Relaxed structures: Pnma NiSi(001) on P-3m1 CaMg2As2(10-11)

4 cells of NiSi(001) on 2 of CaMg2As2(10-11), with [120] along [2-1-1-3]; the film is strained by +3.4% and −1.0% in the plane and −1.4% along its normal. The learned potential PET-MAD placed the film on the substrate, for up to three pairs of terminations. DFT then relaxed up to 6 Å on each side of the interface, with the rest of the substrate held and the rest of the film rigid, and the same atoms of each slab alone.

The interface (24 As, 12 Ca, 24 Mg, 40 Ni and 40 Si atoms), relaxed in r2SCAN+rVV10:
140
Lattice="2.1677 8.031 0 -8.6709 0 0 0 0 46.08" pbc="T T F"
Mg -6.505 3.81 7.018
Mg -2.169 3.81 7.018
As -4.336 5.143 7.451
As -0.001 5.143 7.451
Ca -6.504 7.335 7.818
Ca -2.168 7.335 7.818
As -6.505 1.392 7.996
As -2.17 1.392 7.996
Mg -4.337 2.651 8.814
Mg -0.001 2.651 8.814
Mg -4.336 5.541 10.07
Mg -0.001 5.541 10.07
As -6.505 6.877 10.795
As -2.169 6.877 10.795
Ca -6.503 1.017 11.079
Ca -2.168 1.017 11.079
As -4.336 3.16 11.393
As -0.001 3.16 11.393
Mg -6.503 4.477 12.078
Mg -2.168 4.477 12.078
Mg -6.503 7.329 13.402
Mg -2.168 7.329 13.402
As -6.503 0.606 14.126
As -2.168 0.606 14.126
Ca -4.335 2.765 14.4
Ca 0 2.765 14.4
As -6.503 4.924 14.674
As -2.168 4.924 14.674
Mg -4.335 6.232 15.398
Mg 0 6.232 15.398
Mg -6.503 1.053 16.721
Mg -2.168 1.053 16.721
As -4.335 2.362 17.445
As 0 2.362 17.445
Ca -6.503 4.52 17.719
Ca -2.168 4.52 17.719
As -4.335 6.679 17.993
As 0 6.679 17.993
Mg -6.503 7.988 18.716
Mg -2.168 7.988 18.716
Mg -4.335 2.808 20.04
Mg 0 2.808 20.04
As -6.513 4.117 20.705
As -2.165 4.108 20.804
Ca -4.297 6.269 21.034
Ca -0.037 6.288 20.989
As -4.282 0.385 21.313
As -0.055 0.391 21.32
Mg -6.488 1.613 21.805
Mg -2.194 1.747 22.152
Mg -6.442 4.678 23.232
Mg -2.202 4.597 23.423
As -4.343 6.005 24.039
As 0.014 5.875 24.054
As -6.403 2.18 24.273
Ca -6.448 8.021 24.375
Ca -2.131 7.922 24.675
As -2.183 2.265 24.908
Mg -4.468 3.719 25.261
Mg 0.345 3.321 25.451
Si -0.471 5.699 26.435
Si -5.95 1.635 26.585
Ni -3.679 1.904 27.141
Ni -1.379 3.615 27.199
Ni -7.037 5.712 27.303
Ni -4.409 7.625 27.268
Si 1.935 7.938 27.387
Ni -2.316 5.96 27.636
Si -3.561 4.167 27.683
Ni -7.898 1.791 27.837
Ni -5.701 3.524 27.821
Ni -0.194 7.514 27.845
Si -4.538 0.029 28.305
Si -1.795 1.795 28.401
Si 0.721 3.948 28.358
Si -5.136 5.891 28.465
Si -7.042 0.31 29.4
Si -4.391 2.326 29.377
Si -1.69 4.42 29.376
Si 1.017 6.317 29.423
Ni -0.744 0.523 29.882
Ni -6.759 2.569 29.976
Ni -4.059 4.529 29.962
Ni -1.327 6.62 29.975
Ni -5.103 0.559 30.592
Ni -2.375 2.559 30.612
Ni 0.271 4.549 30.607
Ni -5.632 6.562 30.652
Si -2.712 0.309 31.196
Si -0.022 2.288 31.192
Si -6.01 4.294 31.213
Si -3.256 6.319 31.192
Si -6.177 1.865 32.132
Si -3.468 3.873 32.132
Si -0.758 5.881 32.132
Si 1.952 7.889 32.132
Ni -3.791 1.611 32.689
Ni -1.082 3.618 32.689
Ni -7.043 5.626 32.689
Ni -4.333 7.634 32.689
Ni -8.127 1.612 33.379
Ni -5.417 3.62 33.379
Ni -2.707 5.627 33.379
Ni 0.002 7.635 33.379
Si -1.842 1.866 33.936
Si 0.868 3.874 33.936
Si -5.094 5.882 33.936
Si -2.384 7.889 33.936
Si -7.064 0.282 34.865
Si -4.354 2.29 34.865
Si -1.645 4.298 34.865
Si 1.065 6.305 34.865
Ni -0.781 0.531 35.428
Ni -6.742 2.539 35.428
Ni -4.033 4.547 35.428
Ni -1.323 6.555 35.428
Ni -5.128 0.553 36.105
Ni -2.418 2.561 36.105
Ni 0.292 4.569 36.105
Ni -5.67 6.577 36.105
Si -2.763 0.312 36.609
Si -0.053 2.32 36.609
Si -6.014 4.328 36.609
Si -3.305 6.335 36.609
Si -6.186 1.88 37.656
Si -3.477 3.888 37.656
Si -0.767 5.896 37.656
Si 1.942 7.903 37.656
Ni -3.834 1.665 38.1
Ni -1.124 3.673 38.1
Ni -7.086 5.681 38.1
Ni -4.376 7.689 38.1
Ni -8.209 1.699 38.761
Ni -5.499 3.707 38.761
Ni -2.789 5.714 38.761
Ni -0.08 7.722 38.761
Si -1.821 1.856 39.106
Si 0.888 3.864 39.106
Si -5.073 5.872 39.106
Si -2.363 7.879 39.106

The strained slab of Pnma NiSi(001) alone (40 Ni and 40 Si atoms), relaxed in r2SCAN+rVV10:
80
Lattice="2.1677 8.031 0 -8.6709 0 0 0 0 25.6" pbc="T T F"
Si -5.887 1.542 6.544
Si -0.474 5.556 6.545
Si -0.37 0.05 6.991
Si -3.633 4.077 6.989
Ni -3.721 1.826 7.202
Ni -1.359 3.593 7.159
Ni -6.979 5.83 7.198
Ni -4.596 7.608 7.158
Ni -7.892 1.799 7.685
Ni -5.684 3.477 7.718
Ni -2.476 5.82 7.685
Ni -0.259 7.491 7.719
Si -1.739 1.723 8.233
Si -5.002 5.745 8.242
Si 0.768 3.975 8.252
Si -2.474 7.996 8.252
Si -7.078 0.341 9.28
Si -4.444 2.328 9.306
Si -1.663 4.36 9.281
Si 0.979 6.339 9.305
Ni -0.749 0.519 9.804
Ni -6.774 2.573 9.85
Ni -4.003 4.536 9.804
Ni -1.352 6.59 9.85
Ni -5.119 0.532 10.504
Ni -2.397 2.54 10.466
Ni 0.298 4.546 10.504
Ni -5.647 6.555 10.468
Si -2.722 0.289 11.068
Si -0.03 2.285 11.072
Si -5.976 4.303 11.068
Si -3.28 6.302 11.072
Si -6.176 1.855 12.005
Si -3.467 3.863 12.005
Si -0.757 5.87 12.005
Si 1.953 7.878 12.005
Ni -3.79 1.6 12.561
Ni -1.081 3.608 12.561
Ni -7.042 5.616 12.561
Ni -4.332 7.623 12.561
Ni -8.126 1.602 13.251
Ni -5.416 3.609 13.251
Ni -2.706 5.617 13.251
Ni 0.003 7.625 13.251
Si -1.841 1.856 13.808
Si 0.868 3.864 13.808
Si -5.093 5.871 13.808
Si -2.383 7.879 13.808
Si -7.063 0.272 14.737
Si -4.353 2.28 14.737
Si -1.644 4.287 14.737
Si 1.066 6.295 14.737
Ni -0.78 0.521 15.301
Ni -6.741 2.529 15.301
Ni -4.032 4.537 15.301
Ni -1.322 6.544 15.301
Ni -5.127 0.543 15.977
Ni -2.417 2.551 15.977
Ni 0.293 4.558 15.977
Ni -5.669 6.566 15.977
Si -2.762 0.302 16.481
Si -0.052 2.309 16.481
Si -6.013 4.317 16.481
Si -3.304 6.325 16.481
Si -6.186 1.87 17.529
Si -3.476 3.878 17.529
Si -0.766 5.885 17.529
Si 1.943 7.893 17.529
Ni -3.833 1.655 17.972
Ni -1.123 3.663 17.972
Ni -7.085 5.671 17.972
Ni -4.375 7.678 17.972
Ni -8.208 1.689 18.633
Ni -5.498 3.696 18.633
Ni -2.788 5.704 18.633
Ni -0.079 7.712 18.633
Si -1.82 1.846 18.978
Si 0.889 3.854 18.978
Si -5.072 5.861 18.978
Si -2.362 7.869 18.978
